Relaxed crystal structures

NiSeO3·H2O (Ama2), relaxed in r2SCAN+U:
{"group": "Ama2", "cell": {"a": 5.624, "b": 13.495, "c": 4.708}, "sites": [["Ni", "4b", 0.25, 0.2364, 0], ["Se", "4b", 0.25, 0.3932, 0.4152], ["O", "4b", 0.25, 0.3627, 0.7579], ["O", "8c", 0.4758, 0.3221, 0.267], ["O", "4b", 0.25, 0.119, 0.2823], ["H", "8c", 0.3869, 0.1254, 0.4082]]}

NiTeO3·H2O (Ama2), relaxed in r2SCAN+U:
{"group": "Ama2", "cell": {"a": 5.735, "b": 14.046, "c": 4.734}, "sites": [["Ni", "4b", 0.25, 0.2391, 0], ["Te", "4b", 0.25, 0.3988, 0.4093], ["O", "4b", 0.25, 0.3654, 0.7857], ["O", "8c", 0.4848, 0.3176, 0.2665], ["O", "4b", 0.25, 0.1258, 0.2853], ["H", "8c", 0.3837, 0.1353, 0.4108]]}

NiTeO3·H2O (Pmn21), relaxed in r2SCAN+U:
{"group": "Pmn2_1", "cell": {"a": 5.72, "b": 7.524, "c": 4.744}, "sites": [["Ni", "2a", 0, 0.9806, 0], ["Te", "2a", 0, 0.2786, 0.4084], ["O", "2a", 0, 0.2175, 0.7852], ["O", "4b", 0.2349, 0.1262, 0.2667], ["O", "2a", 0, 0.7706, 0.2869], ["H", "4b", 0.1338, 0.7895, 0.412]]}

Ni2AlSbO6 (R3), relaxed in r2SCAN+U:
{"group": "R3", "cell": {"a": 5.055, "c": 13.514}, "sites": [["Ni", "3a", 0, 0, 0.352], ["Ni", "3a", 0, 0, 0.8508], ["Sb", "3a", 0, 0, 0.1484], ["Al", "3a", 0, 0, 0.6457], ["O", "9b", 0.2912, 0.9701, 0.2459], ["O", "9b", 0.6921, 0.9773, 0.7433]]}

NiTeO3·H2O (Cmc21), relaxed in r2SCAN+U:
{"group": "Cmc2_1", "cell": {"a": 5.716, "b": 15.486, "c": 4.752}, "sites": [["Ni", "4a", 0, 0.2403, 0], ["Te", "4a", 0, 0.3847, 0.4085], ["O", "4a", 0, 0.3555, 0.7851], ["O", "8b", 0.2348, 0.3109, 0.2664], ["O", "4a", 0, 0.1374, 0.2838], ["H", "8b", 0.1339, 0.146, 0.4087]]}

NiHPO4·H2O (Cmc21), relaxed in r2SCAN+U:
{"group": "Cmc2_1", "cell": {"a": 5.606, "b": 15.347, "c": 4.716}, "sites": [["Ni", "4a", 0, 0.2371, 0], ["P", "4a", 0, 0.3552, 0.4313], ["O", "4a", 0, 0.3442, 0.7482], ["O", "8b", 0.2182, 0.3149, 0.2796], ["O", "4a", 0, 0.4577, 0.3881], ["O", "4a", 0, 0.135, 0.2826], ["H", "8b", 0.1382, 0.1369, 0.4068], ["H", "4a", 0, 0.4808, 0.193]]}

NiHAsO4·H2O (Cmc21), relaxed in r2SCAN+U:
{"group": "Cmc2_1", "cell": {"a": 5.684, "b": 16.167, "c": 4.821}, "sites": [["Ni", "4a", 0, 0.2398, 0], ["As", "4a", 0, 0.3546, 0.4336], ["O", "4a", 0, 0.3469, 0.7761], ["O", "8b", 0.2312, 0.3093, 0.2697], ["O", "4a", 0, 0.4606, 0.3807], ["O", "4a", 0, 0.1417, 0.2746], ["H", "8b", 0.1364, 0.1433, 0.3965], ["H", "4a", 0, 0.4784, 0.1853]]}

NiTeO3·H2O (P21), relaxed in r2SCAN+U:
{"group": "P2_1", "cell": {"a": 5.692, "b": 4.765, "c": 7.348, "beta": 99.7}, "sites": [["Ni", "2a", 0.7441, 0, 0.9811], ["Te", "2a", 0.8168, 0.4073, 0.2888], ["O", "2a", 0.7907, 0.7842, 0.2277], ["O", "2a", 0.0175, 0.2637, 0.1297], ["O", "2a", 0.5467, 0.2701, 0.1304], ["O", "2a", 0.6991, 0.2819, 0.7594], ["H", "2a", 0.8118, 0.4378, 0.7898], ["H", "2a", 0.5433, 0.3657, 0.7637]]}

NiTeO3·H2O (Cc), relaxed in r2SCAN+U:
{"group": "Cc", "cell": {"a": 4.749, "b": 14.08, "c": 5.711, "beta": 90.85}, "sites": [["Ni", "4a", 0, 0.2397, 0.25], ["Te", "4a", 0.4084, 0.3985, 0.2475], ["O", "4a", 0.7847, 0.3658, 0.2574], ["O", "4a", 0.2703, 0.3168, 0.4808], ["O", "4a", 0.2631, 0.318, 0.0101], ["O", "4a", 0.2818, 0.1258, 0.2497], ["H", "4a", 0.3696, 0.1288, 0.0961], ["H", "4a", 0.4368, 0.1397, 0.3604]]}
